Relaxed surfaces of CuNi2O4 (Fd-3m)

Miller indices refer to the conventional cell with roughly a = 8.3 Å. A slab's termination, or an adsorbate's site, needn't be the most stable one. Unless it was free, the lattice is the bulk crystal's, which may come from another functional.

A (100) slab (4 Cu, 8 Ni and 16 O atoms, net moment 3.8 μB), relaxed in RPBE with the first 14 atoms held:
28
Lattice="5.8617 0 0 0 5.8617 0 0 0 21.5063" pbc="T T F"
O 1.465 1.625 9.142
O 1.465 4.237 9.142
Ni 0 2.931 9.255
Ni 2.931 2.931 9.255
O 4.396 1.625 9.368
O 4.396 4.237 9.368
Cu 1.465 0 10.291
O 3.09 2.931 11.215
O 5.702 2.931 11.215
Ni 4.396 1.465 11.328
Ni 4.396 4.396 11.328
O 3.09 0 11.44
O 5.702 0 11.44
Cu 1.465 2.931 12.364
O 0.255 0 7.025
O 2.676 0 7.025
Ni 1.465 1.45 7.202
Ni 1.465 4.412 7.202
O 0.22 2.931 7.325
O 2.711 2.931 7.325
Cu 4.396 0 7.839
Ni 0.069 0 13.42
Ni 2.862 0 13.42
O 4.396 1.206 13.421
O 4.396 4.656 13.421
O 1.465 1.24 13.528
O 1.465 4.622 13.528
Cu 4.396 2.931 13.91

A (100) slab with H added as an adsorbate (4 Cu, 1 H, 8 Ni and 16 O atoms, net moment 5 μB), relaxed in RPBE with the first 14 atoms held:
29
Lattice="5.8617 0 0 0 5.8617 0 0 0 21.5063" pbc="T T F"
Cu 4.396 2.931 6.346
O 1.465 1.24 6.728
O 1.465 4.622 6.728
Ni 0.069 0 6.837
Ni 2.862 0 6.837
O 4.396 1.206 6.835
O 4.396 4.656 6.835
Cu 1.465 2.931 7.892
O 3.09 0 8.816
O 5.702 0 8.816
Ni 4.396 1.465 8.929
Ni 4.396 4.396 8.929
O 3.09 2.931 9.041
O 5.702 2.931 9.041
Cu 1.46 -0.001 9.934
O 4.404 1.641 10.96
O 1.464 1.66 11.028
Ni 2.936 2.93 11.016
Ni 5.861 2.93 11.004
O 1.464 4.2 11.027
O 4.404 4.22 10.959
Cu 4.508 5.861 12.26
O 2.776 2.93 12.931
Ni 1.568 1.409 13.05
O 0.261 2.93 13.072
Ni 1.568 4.451 13.05
O 0.347 5.86 13.227
O 2.797 5.861 13.175
H 5.29 2.93 13.58

A (100) slab (4 Cu, 8 Ni and 16 O atoms, net moment 4.1 μB), relaxed in RPBE with the first 14 atoms held:
28
Lattice="5.8617 0 0 0 5.8617 0 0 0 21.5063" pbc="T T F"
Cu 4.396 2.931 6.346
O 1.465 1.24 6.728
O 1.465 4.622 6.728
Ni 0.069 0 6.837
Ni 2.862 0 6.837
O 4.396 1.206 6.835
O 4.396 4.656 6.835
Cu 1.465 2.931 7.892
O 3.09 0 8.816
O 5.702 0 8.816
Ni 4.396 1.465 8.929
Ni 4.396 4.396 8.929
O 3.09 2.931 9.041
O 5.702 2.931 9.041
Cu 1.465 -0.001 9.899
O 1.466 1.662 10.944
O 1.466 4.198 10.944
O 4.397 1.645 10.961
Ni 0 2.931 10.992
Ni 2.932 2.931 10.991
O 4.397 4.217 10.96
Cu 4.397 0 12.338
O 0.237 2.93 12.885
O 2.695 2.93 12.885
Ni 1.466 1.448 12.958
Ni 1.466 4.413 12.958
O 0.261 0 13.119
O 2.671 5.861 13.12

A (100) slab with O2H added as an adsorbate (4 Cu, 1 H, 8 Ni and 18 O atoms, net moment 3 μB), relaxed in RPBE with the first 14 atoms held:
31
Lattice="5.8617 0 0 0 5.8617 0 0 0 21.5063" pbc="T T F"
O 0.255 0 5.775
O 2.676 0 5.775
Ni 1.465 1.45 5.952
Ni 1.465 4.412 5.952
O 0.22 2.931 6.075
O 2.711 2.931 6.075
Cu 4.396 0 6.589
O 1.465 1.625 7.892
O 1.465 4.237 7.892
Ni 0 2.931 8.005
Ni 2.931 2.931 8.005
O 4.396 1.625 8.118
O 4.396 4.237 8.118
Cu 1.465 0 9.041
Ni 4.392 1.47 10.047
O 3.1 2.927 9.966
O 5.693 2.927 9.963
Ni 4.395 4.408 10.019
O 3.116 0.014 10.1
O 5.657 0.015 10.052
Cu 1.474 2.864 11.322
O 4.408 4.567 11.936
O 4.409 1.289 12.036
Ni 0.061 5.842 12.071
Ni 2.922 5.812 12.141
O 1.446 4.585 12.227
O 1.478 1.183 12.298
Cu 4.207 2.91 13.026
H 2.155 4.732 14.192
O 3.049 5.123 14.335
O 3.868 3.958 14.545

A (100) slab with O2H added as an adsorbate (4 Cu, 1 H, 8 Ni and 18 O atoms, net moment 2.7 μB), relaxed in RPBE with the first 14 atoms held:
31
Lattice="5.8617 0 0 0 5.8617 0 0 0 21.5063" pbc="T T F"
O 0.255 0 5.775
O 2.676 0 5.775
Ni 1.465 1.45 5.952
Ni 1.465 4.412 5.952
O 0.22 2.931 6.075
O 2.711 2.931 6.075
Cu 4.396 0 6.589
O 1.465 1.625 7.892
O 1.465 4.237 7.892
Ni 0 2.931 8.005
Ni 2.931 2.931 8.005
O 4.396 1.625 8.118
O 4.396 4.237 8.118
Cu 1.465 0 9.041
Ni 4.4 1.451 10.021
O 3.109 2.935 9.965
O 5.697 2.94 9.957
O 5.651 5.842 10.041
Ni 4.391 4.397 10.051
O 3.09 5.847 10.16
Cu 1.468 3.015 11.255
O 4.451 1.291 11.935
O 4.42 4.6 12.047
Ni 0.085 0.028 12.066
Ni 2.944 0.072 12.15
O 1.454 1.296 12.177
O 1.49 4.675 12.271
Cu 4.103 2.96 12.902
O 3.121 0.304 14.033
H 2.194 1.947 14.238
O 3.149 1.734 14.334

A (100) slab with O2H added as an adsorbate (4 Cu, 1 H, 8 Ni and 18 O atoms, net moment 2.6 μB), relaxed in RPBE with the first 14 atoms held:
31
Lattice="5.8617 0 0 0 5.8617 0 0 0 21.5063" pbc="T T F"
O 0.255 0 5.775
O 2.676 0 5.775
Ni 1.465 1.45 5.952
Ni 1.465 4.412 5.952
O 0.22 2.931 6.075
O 2.711 2.931 6.075
Cu 4.396 0 6.589
O 1.465 1.625 7.892
O 1.465 4.237 7.892
Ni 0 2.931 8.005
Ni 2.931 2.931 8.005
O 4.396 1.625 8.118
O 4.396 4.237 8.118
Cu 1.465 0 9.041
Ni 4.394 1.448 10.036
O 3.11 2.932 9.974
O 5.695 2.932 9.958
Ni 4.395 4.411 10.037
O 5.654 5.86 10.032
O 3.095 5.857 10.16
Cu 1.478 2.933 11.271
O 4.456 1.219 12.019
O 4.46 4.642 12.026
Ni 0.102 0.001 12.071
Ni 2.915 0 12.182
O 1.478 1.237 12.187
O 1.475 4.619 12.222
Cu 4.471 2.929 12.612
O 3.131 5.838 14.06
O 1.957 5.852 14.839
H 1.712 4.903 14.868

A (100) slab (4 Cu, 8 Ni and 16 O atoms, net moment 3.4 μB), relaxed in RPBE with the first 14 atoms held:
28
Lattice="5.8617 0 0 0 5.8617 0 0 0 21.5063" pbc="T T F"
O 0.255 0 5.775
O 2.676 0 5.775
Ni 1.465 1.45 5.952
Ni 1.465 4.412 5.952
O 0.22 2.931 6.075
O 2.711 2.931 6.075
Cu 4.396 0 6.589
O 1.465 1.625 7.892
O 1.465 4.237 7.892
Ni 0 2.931 8.005
Ni 2.931 2.931 8.005
O 4.396 1.625 8.118
O 4.396 4.237 8.118
Cu 1.465 0 9.041
Ni 4.396 1.451 10.04
O 3.099 2.93 9.976
O 5.694 2.931 9.977
Ni 4.396 4.41 10.04
O 3.125 5.861 10.077
O 5.666 5.861 10.076
Cu 1.464 2.93 11.349
O 4.396 1.202 12.078
O 4.396 4.656 12.075
Ni 0.062 5.86 12.124
Ni 2.867 5.86 12.125
O 1.465 1.225 12.279
O 1.465 4.634 12.279
Cu 4.394 2.929 12.567
